Relaxed structures: C2/m As2Te3(001) on P4/nmm LaOF(101)

2 cells of As2Te3(001) on 2 of LaOF(101), with [010] along [010]; the film is strained by +0.9% and −3.4% in the plane and +0.3% along its normal. The learned potential PET-MAD placed the film on the substrate, for up to three pairs of terminations. DFT then relaxed up to 6 Å on each side of the interface, with the rest of the substrate held and the rest of the film rigid, and the same atoms of each slab alone.

The interface (24 As, 24 F, 24 La, 24 O and 36 Te atoms), relaxed in r2SCAN+rVV10:
132
Lattice="4.0587 0 0 0 14.1534 0 0 0 64" pbc="T T F"
O 2.03 1.323 7.514
F 0.004 4.91 7.53
O 2.03 8.399 7.514
F 0.004 11.986 7.53
La 0.003 0.354 8.196
La 0.003 7.431 8.196
La 2.028 3.521 8.403
La 2.028 10.597 8.403
O 0.001 2.499 9.154
F 2.031 6.055 9.185
O 0.001 9.575 9.154
F 2.031 13.132 9.185
F 0.003 0.146 10.757
O 2.029 3.666 10.772
F 0.003 7.223 10.757
O 2.029 10.742 10.772
La 0 2.652 11.507
La 0 9.729 11.507
La 2.026 5.861 11.726
La 2.026 12.938 11.726
F 2.029 1.304 12.454
O 0 4.842 12.454
F 2.029 8.381 12.454
O 0 11.919 12.454
F 0 2.468 14.116
O 2.029 6.006 14.116
F 0 9.544 14.116
O 2.029 13.083 14.116
La 0 4.979 14.836
La 0 12.055 14.836
La 2.029 1.121 15.059
La 2.029 8.198 15.059
O 0 0.093 15.779
F 2.029 3.632 15.779
O 0 7.17 15.779
F 2.029 10.708 15.779
O 2.029 1.257 17.441
F 0 4.796 17.441
O 2.029 8.334 17.441
F 0 11.872 17.441
La 0 0.23 18.161
La 0 7.306 18.161
La 2.029 3.449 18.384
La 2.029 10.525 18.384
O 0 2.421 19.104
F 2.029 5.96 19.104
O 0 9.498 19.104
F 2.029 13.036 19.104
F 0 0.047 20.766
O 2.029 3.585 20.766
F 0 7.123 20.766
O 2.029 10.662 20.766
La 4.058 2.55 21.49
La 0 9.637 21.493
La 2.029 5.776 21.697
La 2.029 12.856 21.721
O 0 4.746 22.424
F 2.029 1.203 22.469
F 2.029 8.286 22.459
O 0 11.834 22.46
F 0 2.34 24.045
F 0 9.44 24.035
O 2.029 5.92 24.056
O 2.029 13.005 24.091
La 4.058 4.872 24.778
La 0 11.963 24.83
La 2.029 1.011 25.04
La 2.028 8.086 24.995
F 2.029 3.502 25.621
O 4.057 7.106 25.646
F 2.03 10.535 25.636
O 0 0.024 25.742
As 2.033 13.006 27.825
As 0.007 5.726 28.069
Te 2.033 1.298 28.735
Te 0.008 8.227 28.769
Te 0.004 11.899 29.24
Te 2.036 4.757 29.603
As 0.003 0.433 30.668
As 2.032 7.49 30.754
Te 0.005 2.849 31.901
Te 2.034 9.958 31.895
Te 2.032 13.574 32.382
Te 0.005 6.481 32.459
As 2.029 1.863 33.606
As 4.058 8.939 33.606
Te 2.035 4.535 35.069
Te 0.005 11.611 35.069
Te 0.008 1.016 35.549
Te 2.037 8.093 35.549
As 0.001 3.443 36.55
As 2.031 10.52 36.55
As 0.002 6.682 37.83
As 2.032 13.758 37.83
Te 2.035 2.029 38.85
Te 0.006 9.106 38.85
Te 2.036 5.588 39.312
Te 0.007 12.665 39.312
As 4.058 1.176 40.777
As 2.029 8.253 40.777
Te 0.005 3.666 41.91
Te 2.035 10.742 41.91
Te 2.035 0.158 42.506
Te 0.006 7.235 42.506
As 2.029 2.645 43.629
As 4.058 9.721 43.629
Te 2.035 5.316 45.092
Te 0.005 12.393 45.092
Te 0.008 1.798 45.572
Te 2.037 8.875 45.572
As 0.001 4.225 46.573
As 2.031 11.302 46.573
As 2.032 0.387 47.853
As 0.002 7.464 47.853
Te 2.035 2.811 48.873
Te 0.006 9.888 48.873
Te 2.036 6.37 49.335
Te 0.007 13.447 49.335
As 4.058 1.958 50.8
As 2.029 9.035 50.8
Te 0.009 4.454 51.917
Te 2.038 11.531 51.917
Te 2.035 1.001 52.563
Te 0.006 8.078 52.563
As 2.031 3.486 53.689
As 0.002 10.563 53.689
Te 2.038 6.224 55.004
Te 0.009 13.301 55.004
Te 0.017 2.744 55.675
Te 2.046 9.82 55.675
As 0.008 5.218 56.467
As 2.037 12.295 56.467

The strained slab of C2/m As2Te3(001) alone (24 As and 36 Te atoms), relaxed in r2SCAN+rVV10:
60
Lattice="4.0587 0 0 0 14.1534 0 0 0 43.2" pbc="T T F"
As 0.008 5.754 7.363
As 2.038 12.831 7.362
Te 2.036 1.15 8.151
Te 0.006 8.226 8.152
Te 2.038 4.757 8.864
Te 0.008 11.834 8.863
As 0.003 0.406 10.119
As 2.032 7.483 10.119
Te 0.004 2.856 11.277
Te 2.033 9.934 11.277
Te 0.004 6.487 11.84
Te 2.033 13.564 11.84
As 2.027 1.883 13.001
As 4.057 8.96 13.001
Te 2.033 4.556 14.464
Te 0.004 11.632 14.464
Te 0.006 1.037 14.944
Te 2.036 8.114 14.944
As 0 3.464 15.945
As 2.029 10.541 15.945
As 0.001 6.703 17.225
As 2.03 13.779 17.225
Te 2.034 2.05 18.245
Te 0.004 9.127 18.245
Te 2.035 5.609 18.706
Te 0.005 12.686 18.706
As 4.057 1.197 20.172
As 2.027 8.274 20.172
Te 0.004 3.687 21.305
Te 2.033 10.764 21.305
Te 2.034 0.179 21.901
Te 0.004 7.256 21.901
As 2.027 2.666 23.024
As 4.057 9.742 23.024
Te 2.033 5.337 24.487
Te 0.004 12.414 24.487
Te 0.006 1.819 24.967
Te 2.036 8.896 24.967
As 0 4.246 25.968
As 2.029 11.323 25.968
As 2.03 0.408 27.248
As 0.001 7.485 27.248
Te 2.034 2.832 28.268
Te 0.004 9.909 28.268
Te 2.035 6.391 28.73
Te 0.005 13.468 28.73
As 4.057 1.979 30.195
As 2.027 9.056 30.195
Te 0.007 4.475 31.312
Te 2.037 11.552 31.312
Te 2.034 1.022 31.958
Te 0.004 8.099 31.958
As 2.03 3.507 33.084
As 0 10.584 33.084
Te 2.037 6.245 34.399
Te 0.007 13.322 34.399
Te 0.016 2.765 35.07
Te 2.045 9.841 35.07
As 0.007 5.239 35.862
As 2.036 12.316 35.862
